Relaxed surfaces of BiNb3O16Na9Li3 (R3m)

Miller indices refer to the conventional cell with roughly a = 12.7 Å, c = 7.9 Å. A slab's termination, or an adsorbate's site, needn't be the most stable one. Unless it was free, the lattice is the bulk crystal's, which may come from another functional.

A (02-21) slab (3 Bi, 9 Li, 27 Na, 9 Nb and 48 O atoms), relaxed in r2SCAN with the first 32 atoms held:
96
Lattice="9.0977 0 0 -0.1028 9.0972 0 0 0 26.5578" pbc="T T F"
Li 1.217 3.46 12.019
O 3.556 3.521 11.958
O 5.514 5.501 11.958
Li 5.549 7.841 12.019
Na 3.467 0.943 12.122
Na 8 1.085 12.051
O 5.705 1.234 12.099
O 7.825 3.379 12.099
O 1.445 5.508 12.099
Na 8.091 5.62 12.122
O 3.504 7.59 12.099
Bi 5.766 3.294 12.183
Nb 3.307 5.725 12.201
Li 1 8.007 12.186
O 1.163 0.956 12.436
O 8.052 7.924 12.436
O 3.47 5.565 14.053
O 5.705 3.355 14.244
Nb 1.284 1.153 14.3
Nb 7.856 7.801 14.3
O 3.138 1.012 14.44
Na 5.685 1.059 14.393
Na 8 3.401 14.393
Na 1.157 5.466 14.406
O 8.019 5.947 14.44
Na 3.542 7.879 14.406
O 1.163 3.015 14.518
Na 3.467 3.329 14.535
Na 5.705 5.593 14.535
O 5.994 7.9 14.518
O 0.965 8.041 14.527
O 8.238 0.85 14.599
Na 3.679 1.121 7.367
Na 7.916 5.406 7.367
Na 3.326 5.706 7.359
O 0.98 5.946 7.437
O 3.06 8.05 7.437
O 6.073 0.9 7.539
O 0.879 0.987 7.506
O 8.164 3.014 7.539
O 8.018 8.207 7.506
Bi 1.053 7.954 7.741
Nb 7.905 1.179 7.845
Li 1.077 3.003 7.787
Li 6.004 7.986 7.787
O 3.515 3.407 7.895
Li 5.506 3.552 7.896
O 5.628 5.544 7.895
O 7.964 1.121 9.673
Nb 3.309 3.295 9.748
Nb 5.737 5.751 9.748
Na 1.038 5.648 9.81
O 1.069 7.938 9.785
Na 3.359 7.996 9.81
Na 5.659 0.96 9.88
O 3.466 1.444 9.877
O 1.424 3.382 9.888
Na 8.099 3.427 9.88
O 5.516 3.541 9.936
O 7.591 5.615 9.877
O 5.629 7.635 9.888
O 3.59 5.446 10.034
Na 1.178 1.073 10.104
Na 7.935 7.907 10.104
O 1.068 0.897 16.509
Na 3.44 5.594 16.498
O 8.111 8.019 16.509
O 6.092 0.94 16.664
Na 3.661 0.98 16.686
O 8.123 2.995 16.664
Li 1.144 3.297 16.741
Na 8.056 5.425 16.686
O 1.166 5.737 16.671
Bi 1.213 7.796 16.749
O 3.271 7.867 16.671
Li 5.711 7.916 16.741
Nb 7.956 1.129 16.771
O 3.572 3.281 16.814
Li 5.771 3.289 16.775
O 5.755 5.489 16.814
O 8.106 0.98 18.625
Nb 3.485 3.283 18.658
Nb 5.752 5.576 18.658
O 1.591 3.39 18.84
O 5.578 3.48 18.812
O 5.623 7.468 18.84
O 1.136 7.873 18.799
Na 5.801 0.989 19.041
Na 1.296 1.068 19.047
Na 8.071 3.285 19.041
Na 7.942 7.789 19.047
O 3.612 1.471 19.123
O 7.565 5.469 19.123
Na 1.188 5.58 19.06
Na 3.428 7.846 19.06
O 3.774 5.264 19.159

A (11-20) slab (2 Bi, 6 Li, 18 Na, 6 Nb and 32 O atoms), relaxed in r2SCAN:
64
Lattice="7.8491 0 0 2.6958 7.4975 0 0 0 27.7938" pbc="T T F"
Na 6.123 5.467 7.429
O 4.776 2.127 7.844
O 7.154 3.624 7.79
Li 3.563 3.424 8.119
Nb 6.155 2.647 8.947
Na 3.161 6.69 9.135
Na 3.473 0.96 9.17
Na 8.543 4.599 9.169
O 4.603 4.671 9.186
O 7.111 6.412 9.16
O 7.221 1.169 9.297
O 2.286 2.921 9.389
Li 0.975 1.666 10.272
O 4.674 7.436 10.61
O 6.889 3.752 10.703
O 2.195 5.394 10.703
Bi 5.897 5.733 10.657
Na 8.587 7.416 10.672
O 4.694 2.271 10.752
Nb 3.137 3.769 10.854
O 4.634 4.646 12.055
O 7.086 6.502 12.165
O 2.214 3.027 12.273
Na 3.216 6.743 12.282
Na 3.164 0.916 12.392
O 6.882 1.111 12.384
Nb 5.908 2.684 12.431
Na 8.534 4.772 12.394
O 6.985 3.674 13.613
O 4.599 2.184 13.675
Na 8.528 1.936 13.835
Li 8.542 7.409 13.776
Li 3.27 3.661 14.018
Na 5.952 5.685 13.958
O 9.872 5.933 14.119
O 4.409 7.422 14.181
Na 3.262 1.023 15.399
Na 8.436 4.665 15.402
O 4.306 4.86 15.41
Nb 3.331 6.433 15.363
Na 5.792 2.994 15.512
O 7.487 6.775 15.521
O 1.813 2.753 15.629
O 7.211 0.898 15.739
Nb 5.714 0.02 16.94
O 9.967 6.02 17.041
O 1.616 0.003 17.091
O 4.772 1.646 17.09
Bi 8.474 1.984 17.137
Na 3.314 3.667 17.121
O 7.251 3.687 17.184
Li 6.248 5.415 17.522
O 7.558 6.67 18.404
O 4.644 4.917 18.497
Na 3.27 0.85 18.625
O 7.18 0.923 18.608
O 1.839 2.663 18.634
Na 8.745 4.709 18.624
Na 5.737 2.942 18.658
Nb 3.579 6.396 18.847
Li 8.835 7.172 19.674
O 2.199 5.875 19.95
O 4.578 7.373 20.003
Na 0.85 1.718 20.365

A (13-41) slab (4 Bi, 12 Li, 36 Na, 12 Nb and 64 O atoms), relaxed in r2SCAN with the first 52 atoms held:
128
Lattice="9.0977 0 0 4.3433 14.432 0 0 0 27.594" pbc="T T F"
Na 1.157 2.678 11.583
O 7.723 10.058 11.603
Na 5.705 2.758 11.745
Bi 5.663 9.951 11.655
O 8.019 3.125 11.766
O 5.411 12.117 12.138
Nb 7.856 4.927 12.218
Na 3.542 4.968 12.344
O 10.44 12.079 12.274
Na 7.989 12.178 12.33
Nb 12.302 12.253 12.439
O 5.994 4.953 12.457
O 10.063 5.084 12.509
O 12.499 14.055 12.93
Li 5.446 14.318 12.933
Na 5.582 7.134 13.049
Nb 10.278 7.252 12.99
O 3.036 7.074 13.078
Li 9.995 14.423 13.144
O 8.135 6.871 13.179
O 7.95 14.265 13.355
O 5.602 9.36 13.631
Na 8.016 1.941 13.723
Na 3.451 2.098 13.701
O 1.156 2.224 13.794
O 10.158 8.95 13.784
Na 7.897 9.356 13.787
Na 3.364 9.243 13.898
O 5.712 1.854 14.026
O 12.465 11.517 14.146
Li 5.766 4.362 14.419
O 8.105 4.439 14.381
Bi 10.315 4.153 14.522
O 3.277 4.26 14.47
Na 10.151 11.312 14.45
Na 5.603 11.392 14.612
O 7.916 11.758 14.633
O 10.063 6.318 15.005
O 5.994 6.28 15.141
Nb 7.753 13.561 15.085
Na 3.542 6.379 15.197
Na 12.537 13.602 15.211
Nb 7.856 6.454 15.306
O 5.891 13.587 15.324
O 9.96 13.718 15.376
O 8.052 8.256 15.797
Li 10.098 8.52 15.8
Na 1.136 1.335 15.916
O 7.687 1.276 15.945
Nb 5.832 1.454 15.857
O 3.689 1.072 16.046
Li 5.549 8.624 16.011
O 12.453 11.494 7.721
Li 5.126 11.76 7.779
Na 12.139 13.699 7.768
O 9.9 14.204 7.899
Na 7.642 14.195 7.971
O 5.406 13.598 8.326
O 3.655 1.934 8.614
O 7.888 1.493 8.715
Li 0.618 1.046 8.917
Bi 5.815 1.493 8.902
O 3.304 8.912 8.896
Na 10.307 8.375 9.024
Na 8.183 3.674 9.294
Nb 12.233 10.647 9.335
O 5.643 3.499 9.381
O 1.486 3.81 9.498
Na 7.989 10.862 9.532
O 10.336 10.631 9.643
O 5.433 11 9.585
Nb 3.331 3.587 9.678
O 3.849 5.35 10.005
O 7.462 12.945 10.143
Na 10.067 12.944 10.069
Nb 5.575 13.054 10.149
Li 5.764 5.403 10.23
O 12.566 12.731 10.352
Li 10.068 5.522 10.538
O 8.003 5.617 10.486
Na 3.522 7.553 10.66
O 5.702 0.716 10.785
O 1.122 0.378 10.876
O 5.656 8.056 10.944
Na 7.957 0.728 10.99
Na 7.857 7.823 11.002
Na 3.466 0.585 11.118
O 10.152 7.531 11.117
O 3.419 2.882 11.374
O 3.485 10.272 11.498
Li 10.168 10.218 11.567
O 3.488 8.513 16.036
Na 3.326 10.786 16.45
O 1.109 3.605 16.47
Na 7.989 3.53 16.614
Na 7.947 10.62 16.614
O 5.728 3.134 16.737
O 10.179 10.878 16.659
Na 3.382 3.554 16.842
O 5.616 10.691 16.864
O 8.003 5.738 17.024
Li 5.393 12.912 17.21
O 8.047 13.047 17.227
Na 5.703 5.686 17.444
O 12.321 12.863 17.417
Na 10.293 5.64 17.492
Bi 10.223 12.795 17.455
O 3.515 6.045 17.644
Nb 3.32 7.901 17.779
O 5.701 0.523 17.867
O 10.541 7.898 17.941
Na 8.191 0.543 18.021
O 5.508 8.042 17.972
O 1.383 0.271 18.079
Na 8.009 7.757 18.103
Nb 3.262 0.489 18.271
Li 5.34 2.312 18.453
Nb 5.693 9.979 18.579
O 3.568 2.246 18.68
Na 10.008 9.879 18.79
O 3.651 9.49 18.93
O 7.533 9.791 18.881
O 10.156 12.073 19.351
Na 12.311 11.621 19.565
O 5.451 11.497 19.685
Na 7.962 11.907 19.772
O 7.755 14.119 19.888
Na 5.647 13.654 20.178

A (12-32) slab (4 Bi, 12 Li, 36 Na, 12 Nb and 64 O atoms), relaxed in r2SCAN with the first 49 atoms held:
128
Lattice="9.0977 0 0 -4.4461 14.3356 0 0 0 27.2921" pbc="T T F"
O 3.709 2.13 11.38
O 1.171 4.579 11.695
O -3.188 11.598 11.657
Na 3.748 4.415 11.813
O 6.199 4.528 11.827
Na -0.892 11.507 11.784
Nb -1.036 4.29 11.855
Na 3.673 11.53 11.942
O 1.368 11.834 12.026
O -0.787 6.457 12.323
Li 5.972 6.496 12.4
Nb 1.489 13.668 12.409
O 3.482 6.547 12.502
Na -3.208 13.728 12.527
Bi 1.423 6.601 12.608
O 3.344 13.758 12.587
O -0.654 13.86 12.789
Nb 3.513 1.656 13.186
O 1.361 8.582 13.183
Na 3.657 8.738 13.184
O 5.72 1.356 13.325
Na 8.297 1.548 13.262
Na -0.876 8.85 13.297
O 1.65 1.492 13.362
O 5.917 8.738 13.591
O -0.874 3.855 13.661
O 3.675 3.369 13.907
Li 1.309 10.968 13.897
Na 5.911 3.836 14.028
Li -3.24 10.758 14.003
Na 1.362 3.675 14.11
O -0.737 11.181 14.052
O 3.812 10.758 14.266
O 1.361 5.89 14.544
O 1.274 13.206 14.581
Na 3.657 5.799 14.67
Nb -0.933 12.917 14.741
Na 3.851 13.042 14.699
O -2.796 13.155 14.713
Na -0.876 5.822 14.828
O 5.917 6.125 14.912
O 3.762 0.749 15.21
Li 1.423 0.788 15.287
Nb 6.038 7.96 15.295
O 8.031 0.839 15.388
Na 1.341 8.019 15.413
Bi 5.972 0.893 15.495
O -1.205 8.049 15.473
O 3.894 8.152 15.676
Na -1.004 6.145 7.357
Na 3.588 6.232 7.454
O 5.851 6.339 7.564
O 1.265 5.92 7.877
O 3.486 8.383 8.293
Li 5.732 8.043 8.388
Li 1.338 7.774 8.519
O -0.679 7.975 8.576
Na -0.624 10.25 8.726
O 5.495 10.348 8.816
Na 8.05 3.06 8.882
O 1.705 10.561 9.03
O 5.843 2.809 9.106
Na 3.595 2.884 9.103
O 1.252 3.227 9.139
Nb 3.507 10.041 9.149
O -1.256 12.268 9.415
Nb 1.405 5.033 9.508
Na 5.803 5.079 9.499
O 3.75 12.2 9.527
O 3.283 5.121 9.632
Bi -3.245 12.301 9.753
Li 1.711 12.343 9.823
O -0.764 5.265 9.87
O -3.269 14.327 10.205
Na 3.537 0.027 10.302
Na 8.035 0.242 10.304
Nb -1.01 7.414 10.312
Na 3.755 7.213 10.38
O 6.199 7.264 10.402
O 1.193 7.099 10.462
Li 1.122 2.093 10.748
O 1.352 14.298 10.657
Li 5.699 2.09 10.878
O 3.61 9.492 10.896
O 8.27 2.563 11.133
O -0.892 9.122 11.06
Na 1.31 9.586 11.183
Na 5.916 9.389 11.272
Na -0.879 3.029 15.905
O 5.919 2.877 16.091
Nb 3.565 10.286 16.106
Na 3.688 3.128 16.168
Na -0.695 10.214 16.151
O 1.682 10.162 16.154
O 1.407 2.872 16.258
O 5.853 10.021 16.269
O -0.803 12.508 16.545
Li 5.833 4.931 16.843
O 3.812 5.487 16.942
O 3.788 11.967 16.858
Na -3.117 12.579 16.928
O -0.757 5.075 16.979
Li 1.412 5.226 16.955
Na 1.433 12.329 16.969
O 5.883 0.181 17.416
O 1.685 7.27 17.625
O 5.856 7.559 17.595
Na 3.609 0.132 17.708
Na 8.166 0.137 17.695
Nb 3.586 7.212 17.711
Na -0.715 7.275 17.661
O 1.291 0.441 17.753
Li 1.455 9.218 17.909
Nb 1.436 2.313 18.01
O 3.594 9.268 17.954
O -0.856 9.421 18.256
Bi -2.912 9.528 18.328
Na 5.823 2.196 18.406
O 3.269 2.302 18.439
O -0.572 2.433 18.583
Nb -0.898 4.416 18.698
O 1.251 4.226 18.788
O 6.298 4.315 18.813
Na 3.766 4.391 19.038
O 3.8 6.696 19.477
O -0.75 5.904 19.802
Na 1.458 6.292 19.837
Na 6.067 6.365 19.77
